Relaxed point defects in FeP4 (P21/c)

Each is one defect in a periodic cell, named by the atoms that it adds and removes. Nearby atoms may have rearranged, and its site needn't be the most stable one. Unless it was free, the lattice is the bulk crystal's, which may come from another functional.

One Fe vacancy (Fe23P96, charge -1, atomic moments summing to 0.9 μB), relaxed in r2SCAN:
119
Lattice="7.8293 0 6.8511 10.6312 0 -6.8582 0 13.6413 0" pbc="T T T"
P 10.096 3.725 -5.969
Fe 9.799 9.124 -6.045
P 11.586 12.032 -5.478
P 9.33 0.65 -5.167
P 11.189 7.546 -5.147
P 8.994 5.258 -4.788
P 8.534 8.275 -4.441
P 13.155 8.277 -4.436
Fe 10.748 2.248 -4.317
P 10.478 10.538 -4.33
P 12.951 12.846 -3.918
P 8.294 12.884 -3.906
P 7.638 3.821 -3.661
P 12.245 3.808 -3.688
Fe 9.929 6.806 -3.443
P 7.606 9.807 -3.228
P 12.227 9.776 -3.188
P 11.532 0.724 -2.977
P 6.89 0.756 -2.937
Fe 4.498 11.322 -2.612
Fe 9.092 11.318 -2.614
Fe 13.707 11.308 -2.607
P 9.404 3.045 -2.527
P 4.802 3.071 -2.499
P 14.013 3.061 -2.526
P 11.321 5.336 -2.452
P 6.721 5.356 -2.436
P 10.871 8.339 -2.084
P 6.263 8.37 -2.094
P 15.48 8.358 -2.086
P 4.065 6.097 -1.72
P 8.681 6.088 -1.729
P 13.279 6.081 -1.736
P 5.863 12.908 -1.697
P 10.478 12.899 -1.722
P 15.076 12.897 -1.734
P 8.285 1.534 -1.353
P 12.896 1.53 -1.372
P 3.694 1.545 -1.344
P 3.224 12.189 -1
P 7.834 12.179 -1.006
P 12.442 12.168 -1.012
P 16.98 12.195 -0.979
P 5.147 9.894 -0.926
P 9.752 9.884 -0.939
P 14.342 9.86 -0.933
Fe 5.462 4.523 -0.822
Fe 10.06 4.496 -0.833
Fe 14.658 4.503 -0.829
P 3.018 7.588 -0.487
P 7.636 7.59 -0.495
P 12.226 7.559 -0.492
P 16.855 7.578 -0.493
P 16.145 2.991 -0.254
P 2.35 2.992 -0.207
P 6.947 2.995 -0.221
P 11.55 2.977 -0.234
Fe 4.635 13.639 0.009
Fe 9.231 13.639 -0.007
Fe 13.828 13.639 -0.023
P 2.319 10.645 0.241
P 11.516 10.642 0.207
P 16.114 10.644 0.194
P 6.913 10.659 0.221
P 10.828 6.047 0.482
P 15.446 6.048 0.474
P 1.609 6.059 0.48
P 6.238 6.077 0.478
Fe 3.806 9.133 0.816
Fe 8.404 9.141 0.82
Fe 13.002 9.113 0.808
P 13.317 3.742 0.913
P 4.122 3.776 0.919
P 8.712 3.751 0.926
P 1.484 1.441 0.965
P 15.24 1.447 0.986
P 6.022 1.468 0.998
P 10.629 1.457 0.992
P 10.179 12.102 1.34
P 14.769 12.091 1.33
P 5.567 12.106 1.359
P 3.388 0.739 1.72
P 7.985 0.738 1.709
P 12.601 0.728 1.683
P 9.783 7.549 1.716
P 14.399 7.54 1.706
P 5.185 7.555 1.722
P 2.984 5.278 2.073
P 7.593 5.297 2.071
P 12.201 5.267 2.08
P 7.143 8.3 2.439
P 11.743 8.28 2.422
P 4.45 10.575 2.513
P 9.059 10.592 2.513
P 13.663 10.565 2.486
Fe 4.756 2.329 2.594
Fe 9.373 2.318 2.6
Fe 13.965 2.313 2.598
P 11.574 12.88 2.923
P 6.932 12.912 2.963
P 10.858 3.83 3.215
P 6.237 3.861 3.174
Fe 3.916 6.818 3.422
Fe 8.535 6.83 3.429
Fe 13.147 6.818 3.419
P 10.825 9.815 3.647
P 6.219 9.828 3.675
P 5.513 0.79 3.904
P 10.17 0.752 3.892
P 7.986 3.098 4.317
Fe 7.716 11.388 4.303
P 5.308 5.359 4.423
P 9.929 5.362 4.427
P 9.47 8.379 4.775
P 7.274 6.09 5.134
P 9.133 12.986 5.153
P 6.878 1.605 5.464
Fe 8.665 4.513 6.031
P 8.368 9.912 5.956

One P vacancy (Fe24P95, charge +1), relaxed in r2SCAN:
119
Lattice="7.8293 0 6.8511 10.6312 0 -6.8582 0 13.6413 0" pbc="T T T"
Fe 9.805 9.137 -6.047
P 10.079 3.742 -5.94
P 11.569 12.115 -5.533
P 9.366 0.74 -5.155
P 11.19 7.544 -5.146
P 8.982 5.277 -4.774
P 8.537 8.284 -4.44
P 13.155 8.283 -4.438
P 10.455 10.581 -4.369
Fe 10.7 2.304 -4.24
P 12.921 12.95 -3.97
P 8.323 12.878 -3.918
P 7.627 3.823 -3.655
P 12.254 3.818 -3.669
Fe 9.93 6.816 -3.439
P 7.61 9.808 -3.219
P 12.228 9.823 -3.235
P 11.52 0.771 -2.952
P 6.916 0.758 -2.945
Fe 13.721 11.368 -2.654
Fe 4.489 11.33 -2.61
Fe 9.104 11.328 -2.622
P 4.772 3.065 -2.484
P 9.41 3.055 -2.525
P 14.02 3.071 -2.502
P 6.711 5.351 -2.421
P 11.323 5.35 -2.445
P 6.262 8.362 -2.091
P 10.876 8.37 -2.1
P 15.495 8.371 -2.097
P 4.062 6.088 -1.715
P 8.677 6.087 -1.723
P 13.288 6.086 -1.73
P 5.881 12.9 -1.712
P 10.486 12.909 -1.72
P 15.097 12.929 -1.717
P 8.295 1.529 -1.353
P 12.901 1.54 -1.352
P 3.641 1.543 -1.325
P 3.221 12.181 -0.998
P 7.842 12.174 -1.007
P 12.451 12.187 -1.023
P 17.067 12.192 -1.007
P 5.143 9.886 -0.931
P 9.757 9.887 -0.937
P 14.374 9.906 -0.949
Fe 5.437 4.509 -0.814
Fe 10.065 4.496 -0.834
Fe 14.665 4.509 -0.826
P 3.015 7.575 -0.483
P 7.63 7.577 -0.489
P 12.239 7.579 -0.502
P 16.861 7.581 -0.492
P 6.945 2.998 -0.226
P 11.551 2.985 -0.223
P 16.145 2.993 -0.228
P 2.265 2.854 -0.062
Fe 4.608 0.011 0.003
Fe 13.843 0.003 -0.012
Fe 9.23 13.64 -0.007
Fe 18.408 13.639 -0.024
P 6.913 10.649 0.209
P 2.294 10.656 0.214
P 11.527 10.654 0.197
P 16.139 10.659 0.218
P 1.614 6.038 0.495
P 6.221 6.06 0.489
P 10.831 6.056 0.476
P 15.445 6.06 0.476
Fe 3.792 9.133 0.816
Fe 8.405 9.129 0.815
Fe 13.019 9.134 0.8
P 4.088 3.748 0.922
P 8.71 3.75 0.924
P 13.312 3.751 0.925
P 6.019 1.469 0.988
P 10.621 1.461 0.996
P 15.226 1.465 0.992
P 5.565 12.098 1.341
P 10.175 12.099 1.335
P 14.78 12.102 1.335
P 7.977 0.732 1.706
P 12.583 0.729 1.705
P 3.451 0.809 1.672
P 9.785 7.544 1.715
P 14.4 7.55 1.707
P 5.177 7.552 1.719
P 2.99 5.268 2.084
P 7.597 5.276 2.086
P 12.194 5.273 2.082
P 7.145 8.282 2.429
P 11.753 8.281 2.414
P 4.446 10.578 2.488
P 9.064 10.573 2.495
P 13.67 10.571 2.492
Fe 4.746 2.32 2.611
Fe 9.357 2.312 2.609
Fe 13.962 2.307 2.607
P 6.927 12.886 2.941
P 11.539 12.88 2.941
P 6.257 3.839 3.219
P 10.849 3.826 3.217
Fe 3.92 6.818 3.428
Fe 8.538 6.808 3.438
Fe 13.145 6.816 3.418
P 6.213 9.814 3.641
P 10.826 9.808 3.638
P 5.52 0.766 3.909
P 10.136 0.766 3.907
Fe 7.699 11.343 4.261
P 8.02 3.062 4.364
P 5.318 5.358 4.434
P 9.926 5.334 4.455
P 9.478 8.361 4.768
P 7.285 6.08 5.149
P 9.092 12.928 5.149
P 6.872 1.557 5.503
P 8.357 9.889 5.924
Fe 8.671 4.447 6.083

One P vacancy (Fe24P95, charge -1), relaxed in r2SCAN:
119
Lattice="7.8293 0 6.8511 10.6312 0 -6.8582 0 13.6413 0" pbc="T T T"
Fe 9.801 9.133 -6.068
P 10.098 3.746 -5.937
P 11.587 12.112 -5.537
P 9.382 0.735 -5.154
P 11.184 7.548 -5.15
P 8.98 5.262 -4.787
P 8.539 8.259 -4.461
P 13.137 8.304 -4.436
P 10.464 10.582 -4.428
Fe 10.762 2.312 -4.249
P 8.33 12.877 -3.931
P 12.941 12.878 -3.914
P 7.636 3.824 -3.644
P 12.248 3.834 -3.642
Fe 9.922 6.779 -3.487
Fe 5.327 6.822 -3.424
Fe 14.534 6.831 -3.435
P 7.636 9.797 -3.24
P 12.175 9.799 -3.199
P 6.929 0.746 -2.934
P 11.537 0.76 -2.947
Fe 9.134 11.344 -2.72
Fe 4.509 11.324 -2.6
Fe 13.701 11.321 -2.615
P 4.792 3.073 -2.496
P 9.406 3.067 -2.502
P 14.011 3.068 -2.502
P 6.719 5.361 -2.424
P 11.314 5.37 -2.445
P 6.29 8.372 -2.085
P 15.471 8.371 -2.09
P 10.69 8.473 -2.119
P 4.068 6.097 -1.717
P 8.692 6.095 -1.738
P 13.252 6.128 -1.723
P 5.906 12.879 -1.698
P 10.49 12.903 -1.725
P 15.088 12.904 -1.718
P 3.681 1.546 -1.336
P 8.299 1.531 -1.342
P 12.9 1.534 -1.346
P 7.907 12.122 -1.01
P 12.42 12.126 -0.974
P 3.237 12.18 -1.007
P 17.059 12.185 -1.007
P 5.169 9.885 -0.924
P 14.342 9.89 -0.93
Fe 5.453 4.518 -0.814
Fe 10.058 4.509 -0.82
Fe 14.659 4.51 -0.826
P 12.149 7.653 -0.554
P 3.017 7.58 -0.484
P 7.673 7.603 -0.483
P 16.848 7.577 -0.502
P 2.33 2.994 -0.21
P 6.944 2.986 -0.215
P 11.55 2.987 -0.218
P 16.159 2.986 -0.228
Fe 4.633 13.635 0.002
Fe 9.238 13.632 -0.006
Fe 13.841 13.636 -0.01
P 6.942 10.632 0.232
P 11.408 10.608 0.217
P 2.307 10.658 0.207
P 16.127 10.652 0.197
P 1.606 6.064 0.484
P 6.235 6.071 0.482
P 10.834 6.083 0.461
P 15.437 6.054 0.473
Fe 3.795 9.132 0.811
Fe 13.021 9.13 0.811
P 13.318 3.748 0.926
P 4.093 3.76 0.933
P 8.71 3.753 0.926
Fe 8.385 9.123 0.943
P 1.399 1.467 1.001
P 6.019 1.462 1.004
P 10.626 1.455 1
P 15.237 1.455 0.996
P 5.571 12.1 1.343
P 10.207 12.068 1.336
P 14.775 12.094 1.327
P 3.363 0.731 1.708
P 7.983 0.725 1.708
P 12.585 0.72 1.71
P 9.809 7.549 1.733
P 5.163 7.55 1.714
P 14.392 7.552 1.686
P 2.968 5.28 2.088
P 7.591 5.278 2.085
P 12.208 5.289 2.071
P 7.122 8.272 2.449
P 11.769 8.291 2.424
P 4.438 10.575 2.497
P 9.066 10.586 2.548
P 13.665 10.562 2.479
Fe 4.746 2.315 2.609
Fe 9.365 2.315 2.61
Fe 13.971 2.303 2.614
P 6.931 12.882 2.946
P 11.531 12.885 2.957
P 6.233 3.836 3.211
P 10.856 3.839 3.207
Fe 8.522 6.824 3.432
P 6.198 9.818 3.653
P 10.84 9.808 3.653
P 5.514 0.758 3.909
P 10.152 0.767 3.918
Fe 7.705 11.334 4.253
P 8.003 3.07 4.35
P 5.293 5.362 4.423
P 9.929 5.361 4.429
P 9.481 8.368 4.774
P 7.266 6.087 5.134
P 9.096 12.916 5.144
P 6.885 1.543 5.504
P 8.359 9.892 5.924
Fe 8.659 4.508 6.032
Fe 7.834 0.009 6.846

One P vacancy (Fe24P95, charge -3, atomic moments summing to 1.7 μB), loosely relaxed in r2SCAN:
119
Lattice="7.8293 0 6.8511 10.6312 0 -6.8582 0 13.6413 0" pbc="T T T"
Fe 9.804 9.132 -6.064
P 10.094 3.751 -5.931
P 11.583 12.101 -5.53
P 9.361 0.744 -5.167
P 11.186 7.55 -5.14
P 8.978 5.269 -4.777
P 8.539 8.269 -4.447
P 13.144 8.299 -4.424
P 10.462 10.578 -4.397
Fe 10.753 2.313 -4.249
P 8.323 12.892 -3.951
P 12.936 12.872 -3.908
P 7.628 3.83 -3.642
P 12.242 3.83 -3.638
Fe 9.924 6.777 -3.48
Fe 5.323 6.814 -3.426
Fe 14.529 6.815 -3.43
P 7.652 9.82 -3.23
P 12.179 9.789 -3.188
P 6.92 0.757 -2.96
P 11.526 0.748 -2.942
Fe 9.118 11.369 -2.749
Fe 4.506 11.326 -2.607
Fe 13.71 11.323 -2.611
P 4.791 3.073 -2.499
P 9.399 3.069 -2.499
P 14.009 3.07 -2.501
P 6.72 5.364 -2.419
P 11.313 5.372 -2.439
P 6.302 8.373 -2.093
P 15.452 8.371 -2.078
P 10.703 8.477 -2.074
P 4.07 6.095 -1.715
P 8.687 6.104 -1.731
P 13.254 6.121 -1.712
P 5.909 12.892 -1.713
P 10.504 12.867 -1.721
P 15.093 12.905 -1.719
P 8.294 1.523 -1.353
P 3.68 1.541 -1.339
P 12.897 1.535 -1.35
P 7.908 12.129 -1.036
P 3.241 12.177 -1.01
P 12.443 12.153 -0.955
P 17.063 12.18 -1.008
P 5.187 9.886 -0.926
P 14.335 9.889 -0.916
Fe 5.448 4.507 -0.812
Fe 10.053 4.509 -0.816
Fe 14.662 4.513 -0.828
P 3.022 7.583 -0.484
P 7.692 7.639 -0.485
P 12.162 7.642 -0.548
P 16.843 7.579 -0.497
P 2.328 2.989 -0.206
P 6.943 2.981 -0.216
P 11.546 2.989 -0.22
P 16.157 3 -0.23
Fe 9.242 -0.001 -0.014
Fe 13.853 0.015 -0.022
Fe 4.632 13.637 -0.001
P 6.981 10.632 0.21
P 11.419 10.612 0.181
P 2.311 10.657 0.207
P 16.125 10.656 0.204
P 1.608 6.067 0.488
P 6.237 6.074 0.478
P 10.829 6.086 0.471
P 15.436 6.056 0.479
Fe 3.796 9.13 0.816
Fe 13.023 9.128 0.814
P 4.092 3.758 0.934
P 8.705 3.753 0.926
P 13.311 3.755 0.921
P 1.397 1.463 1.009
P 6.018 1.457 1.006
P 10.627 1.454 0.997
P 15.235 1.48 0.986
Fe 8.357 9.108 0.955
P 5.585 12.085 1.328
P 10.209 12.059 1.317
P 14.77 12.118 1.318
P 3.361 0.72 1.708
P 7.985 0.716 1.699
P 12.59 0.725 1.707
P 5.161 7.538 1.729
P 9.795 7.555 1.733
P 14.394 7.556 1.694
P 2.965 5.278 2.092
P 7.586 5.279 2.086
P 12.203 5.29 2.072
P 11.763 8.286 2.422
P 7.103 8.264 2.464
P 4.448 10.572 2.498
P 9.06 10.578 2.515
P 13.674 10.568 2.476
Fe 4.744 2.313 2.611
Fe 9.36 2.313 2.61
Fe 13.963 2.325 2.605
P 6.931 12.872 2.936
P 11.535 12.877 2.939
P 6.233 3.833 3.212
P 10.853 3.836 3.21
Fe 8.529 6.806 3.446
P 10.838 9.814 3.64
P 6.194 9.793 3.663
P 5.52 0.755 3.907
P 10.157 0.76 3.909
Fe 7.703 11.328 4.249
P 8.002 3.067 4.354
P 5.296 5.359 4.428
P 9.93 5.357 4.435
P 9.483 8.367 4.769
P 7.265 6.087 5.141
P 9.099 12.909 5.139
P 6.883 1.543 5.508
P 8.362 9.888 5.924
Fe 8.66 4.505 6.042
Fe 7.838 0.009 6.842

One P vacancy (Fe24P95, charge -2, atomic moments summing to 0.9 μB), loosely relaxed in r2SCAN:
119
Lattice="7.8293 0 6.8511 10.6312 0 -6.8582 0 13.6413 0" pbc="T T T"
Fe 9.805 9.133 -6.064
P 10.094 3.748 -5.935
P 11.578 12.104 -5.528
P 9.359 0.743 -5.165
P 11.185 7.549 -5.142
P 8.979 5.266 -4.782
P 8.54 8.265 -4.449
P 13.14 8.299 -4.421
P 10.459 10.578 -4.397
Fe 10.753 2.312 -4.25
P 8.324 12.888 -3.948
P 12.933 12.874 -3.909
P 7.63 3.824 -3.646
P 12.246 3.827 -3.641
Fe 9.924 6.774 -3.482
Fe 5.326 6.817 -3.426
P 7.654 9.816 -3.231
P 12.17 9.79 -3.186
P 6.923 0.75 -2.955
P 11.523 0.748 -2.942
Fe 9.117 11.363 -2.744
Fe 4.506 11.324 -2.601
Fe 13.703 11.321 -2.611
P 4.789 3.075 -2.497
P 9.401 3.066 -2.502
P 14.01 3.067 -2.501
P 6.719 5.361 -2.423
P 11.317 5.368 -2.444
P 6.297 8.375 -2.092
P 15.472 8.37 -2.089
P 10.696 8.457 -2.079
P 4.068 6.1 -1.718
P 8.693 6.094 -1.737
P 13.261 6.118 -1.721
P 5.911 12.882 -1.703
P 10.498 12.865 -1.723
P 15.088 12.904 -1.719
P 8.295 1.521 -1.351
P 3.68 1.544 -1.335
P 12.896 1.531 -1.35
P 7.919 12.117 -1.026
P 12.431 12.142 -0.962
P 3.238 12.179 -1.006
P 17.06 12.186 -1.004
P 5.174 9.882 -0.924
P 14.344 9.891 -0.928
Fe 5.451 4.517 -0.813
Fe 10.057 4.507 -0.818
Fe 14.665 4.512 -0.832
P 12.169 7.637 -0.557
P 3.018 7.583 -0.481
P 7.674 7.607 -0.487
P 16.85 7.581 -0.499
P 2.326 2.992 -0.208
P 6.944 2.982 -0.218
P 11.548 2.985 -0.22
P 16.154 2.996 -0.232
Fe 13.844 0.004 -0.018
Fe 4.634 13.635 0.002
Fe 9.241 13.635 -0.008
P 6.948 10.639 0.228
P 11.414 10.609 0.207
P 2.306 10.66 0.212
P 16.126 10.656 0.204
P 1.606 6.065 0.488
P 6.238 6.071 0.48
P 10.838 6.081 0.46
P 15.438 6.055 0.473
Fe 3.794 9.133 0.817
Fe 13.025 9.127 0.808
P 4.09 3.759 0.933
P 8.71 3.751 0.924
P 13.315 3.754 0.919
Fe 8.387 9.122 0.943
P 1.396 1.465 1.007
P 6.018 1.461 1.005
P 10.625 1.454 0.999
P 15.23 1.474 0.986
P 5.572 12.097 1.341
P 10.207 12.066 1.327
P 14.771 12.114 1.32
P 3.359 0.724 1.709
P 7.984 0.721 1.701
P 12.585 0.72 1.706
P 5.164 7.549 1.713
P 9.812 7.551 1.729
P 14.397 7.554 1.689
P 2.966 5.277 2.09
P 7.591 5.276 2.085
P 12.205 5.29 2.071
P 7.124 8.273 2.447
P 11.773 8.292 2.421
P 4.435 10.577 2.5
P 9.068 10.587 2.547
P 13.677 10.566 2.479
Fe 4.744 2.314 2.608
Fe 9.36 2.315 2.611
Fe 13.957 2.318 2.609
P 6.93 12.883 2.944
P 11.53 12.88 2.952
P 6.233 3.833 3.21
P 10.852 3.839 3.208
Fe 3.911 6.823 3.42
Fe 8.524 6.825 3.432
P 6.198 9.818 3.652
P 10.844 9.809 3.651
P 5.514 0.758 3.909
P 10.153 0.765 3.914
Fe 7.702 11.335 4.252
P 8.003 3.069 4.353
P 5.298 5.36 4.423
P 9.929 5.362 4.431
P 9.482 8.37 4.775
P 7.268 6.09 5.135
P 9.097 12.915 5.146
P 6.882 1.543 5.508
P 8.359 9.893 5.927
Fe 8.659 4.51 6.035
Fe 7.836 0.011 6.844

One P vacancy (Fe24P95, charge -4, atomic moments summing to 0.8 μB), loosely relaxed in r2SCAN:
119
Lattice="7.8293 0 6.8511 10.6312 0 -6.8582 0 13.6413 0" pbc="T T T"
Fe 9.808 9.132 -6.067
P 10.093 3.751 -5.926
P 11.576 12.094 -5.531
P 9.355 0.751 -5.17
P 11.187 7.557 -5.129
P 8.98 5.276 -4.774
P 8.538 8.281 -4.443
P 13.147 8.299 -4.407
P 10.445 10.581 -4.386
Fe 10.753 2.314 -4.247
P 8.327 12.897 -3.958
P 12.928 12.869 -3.908
P 7.629 3.832 -3.642
P 12.238 3.835 -3.633
Fe 9.915 6.787 -3.476
Fe 5.321 6.814 -3.425
Fe 14.534 6.807 -3.429
P 7.674 9.85 -3.236
P 12.171 9.801 -3.19
P 6.92 0.756 -2.964
P 11.519 0.737 -2.937
Fe 9.097 11.401 -2.806
Fe 4.503 11.327 -2.606
Fe 13.716 11.325 -2.609
P 4.791 3.073 -2.499
P 9.399 3.068 -2.498
P 14.005 3.069 -2.497
P 6.72 5.365 -2.418
P 11.315 5.388 -2.433
P 6.318 8.374 -2.097
P 15.452 8.367 -2.078
P 10.646 8.55 -2.063
P 4.07 6.097 -1.714
P 8.688 6.107 -1.73
P 13.261 6.121 -1.696
P 10.492 12.828 -1.732
P 5.913 12.89 -1.712
P 15.093 12.907 -1.715
P 8.296 1.514 -1.356
P 12.894 1.528 -1.35
P 3.681 1.539 -1.338
P 7.927 12.114 -1.066
P 3.242 12.173 -1.008
P 12.44 12.151 -0.954
P 17.063 12.177 -1.008
P 5.194 9.879 -0.928
P 14.334 9.888 -0.917
Fe 5.447 4.507 -0.811
Fe 10.051 4.51 -0.815
Fe 14.673 4.503 -0.827
P 12.158 7.65 -0.56
P 3.019 7.583 -0.48
P 7.693 7.639 -0.486
P 16.844 7.578 -0.494
P 2.328 2.988 -0.203
P 6.944 2.978 -0.218
P 11.547 2.99 -0.221
P 16.157 3 -0.229
Fe 13.848 0.012 -0.018
Fe 4.631 13.637 0.001
Fe 9.242 13.631 -0.017
P 6.991 10.634 0.202
P 11.419 10.596 0.17
P 2.312 10.656 0.214
P 16.125 10.656 0.207
P 1.605 6.068 0.495
P 6.24 6.073 0.481
P 10.839 6.091 0.466
P 15.435 6.054 0.479
Fe 3.797 9.128 0.819
Fe 13.026 9.131 0.816
P 4.089 3.758 0.937
P 8.706 3.751 0.926
P 13.312 3.756 0.919
P 1.396 1.461 1.011
P 6.018 1.456 1.007
P 10.626 1.45 0.992
P 15.233 1.483 0.98
Fe 8.361 9.104 0.956
P 5.589 12.083 1.324
P 10.214 12.051 1.307
P 14.768 12.119 1.317
P 3.359 0.717 1.711
P 7.988 0.711 1.695
P 12.589 0.726 1.709
P 5.161 7.533 1.732
P 9.797 7.552 1.732
P 14.395 7.557 1.692
P 2.964 5.277 2.097
P 7.585 5.276 2.087
P 12.201 5.294 2.071
P 11.766 8.287 2.419
P 7.104 8.262 2.462
P 4.449 10.571 2.499
P 9.063 10.575 2.513
P 13.677 10.567 2.481
Fe 4.743 2.311 2.613
Fe 9.362 2.309 2.611
Fe 13.964 2.329 2.606
P 6.932 12.869 2.935
P 11.534 12.872 2.936
P 6.234 3.83 3.216
P 10.855 3.835 3.208
Fe 8.529 6.805 3.446
P 10.841 9.813 3.64
P 6.196 9.791 3.664
P 5.521 0.753 3.909
P 10.16 0.756 3.91
Fe 7.707 11.327 4.249
P 8.003 3.063 4.357
P 5.296 5.354 4.431
P 9.93 5.355 4.436
P 9.485 8.367 4.769
P 7.265 6.086 5.142
P 9.1 12.909 5.144
P 6.885 1.541 5.511
P 8.364 9.886 5.926
Fe 8.66 4.506 6.044
Fe 7.836 0.009 6.843

One interstitial Fe atom (Fe25P96, charge +2, atomic moments summing to 2 μB), loosely relaxed in r2SCAN:
121
Lattice="7.8293 0 6.8511 10.6312 0 -6.8582 0 13.6413 0" pbc="T T T"
Fe 9.801 9.137 -6.048
P 10.105 3.763 -5.927
P 11.57 12.111 -5.522
P 9.375 0.74 -5.158
P 11.182 7.55 -5.148
P 8.989 5.288 -4.773
P 8.538 8.285 -4.437
P 13.146 8.28 -4.441
P 10.461 10.576 -4.373
Fe 10.757 2.321 -4.255
P 8.328 12.889 -3.93
P 12.944 12.89 -3.927
P 7.643 3.845 -3.651
P 12.25 3.833 -3.65
Fe 5.324 6.823 -3.43
Fe 9.931 6.83 -3.432
P 7.608 9.813 -3.226
P 12.227 9.817 -3.23
P 6.925 0.774 -2.955
P 11.543 0.775 -2.962
Fe 4.487 11.326 -2.612
Fe 9.11 11.333 -2.629
Fe 13.727 11.334 -2.631
P 4.788 3.076 -2.505
P 9.408 3.082 -2.512
P 14.015 3.08 -2.504
P 6.714 5.364 -2.424
P 11.325 5.362 -2.435
P 6.262 8.364 -2.094
P 10.886 8.36 -2.104
P 15.47 8.355 -2.09
P 4.061 6.089 -1.722
P 8.684 6.096 -1.72
P 13.291 6.089 -1.729
P 5.861 12.929 -1.714
P 10.497 12.919 -1.745
P 15.095 12.918 -1.715
P 12.903 1.549 -1.352
P 3.664 1.552 -1.352
P 8.283 1.568 -1.364
P 7.831 12.174 -1.052
P 5.089 9.87 -0.953
P 9.769 9.888 -0.965
P 3.212 12.183 -1.011
P 12.462 12.178 -1.034
P 17.057 12.19 -1.001
P 14.371 9.892 -0.942
Fe 5.443 4.512 -0.82
Fe 10.06 4.516 -0.824
Fe 14.674 4.515 -0.824
P 3.008 7.557 -0.471
P 7.624 7.574 -0.48
P 12.25 7.579 -0.499
P 16.854 7.582 -0.497
P 2.315 2.996 -0.223
P 6.932 2.998 -0.223
P 11.562 3.007 -0.231
P 16.169 3.005 -0.215
Fe 4.607 0.007 -0.012
Fe 9.261 0.028 -0.033
Fe 13.84 0.002 -0.008
P 6.89 10.615 0.164
P 11.546 10.637 0.177
P 2.289 10.662 0.214
P 16.135 10.65 0.203
P 1.597 6.05 0.491
P 6.215 6.054 0.486
P 10.841 6.061 0.472
P 15.451 6.064 0.476
Fe 3.788 9.137 0.803
Fe 13.017 9.135 0.804
Fe 8.415 9.174 0.835
P 4.084 3.758 0.919
P 8.705 3.759 0.916
P 13.325 3.763 0.917
P 1.389 1.47 0.992
P 5.993 1.467 0.985
P 10.636 1.494 0.995
P 15.239 1.471 0.991
P 10.349 12.218 1.225
P 14.786 12.105 1.329
P 5.505 12.137 1.354
Fe 8.223 11.928 1.465
P 3.351 0.747 1.702
P 7.956 0.762 1.716
P 12.608 0.761 1.701
P 5.159 7.544 1.699
P 9.804 7.543 1.717
P 14.406 7.551 1.706
P 2.966 5.272 2.085
P 7.585 5.272 2.083
P 12.205 5.278 2.078
P 7.109 8.272 2.433
P 11.769 8.274 2.413
P 4.419 10.558 2.483
P 13.675 10.577 2.484
Fe 4.738 2.322 2.607
Fe 9.359 2.316 2.599
Fe 13.972 2.325 2.602
P 8.996 10.339 2.687
P 11.565 12.905 2.942
P 6.84 12.9 2.999
P 6.234 3.836 3.206
P 10.851 3.838 3.202
Fe 3.912 6.822 3.418
Fe 8.529 6.827 3.418
P 6.163 9.794 3.64
P 10.868 9.77 3.675
P 5.48 0.818 3.95
P 10.129 0.765 3.899
Fe 7.687 11.293 4.228
P 7.998 3.075 4.351
P 5.308 5.361 4.424
P 9.922 5.358 4.425
P 9.477 8.337 4.798
P 7.271 6.093 5.131
P 9.081 12.907 5.13
P 6.882 1.562 5.52
P 8.351 9.878 5.946
Fe 8.652 4.512 6.03
Fe 7.828 0.002 6.84
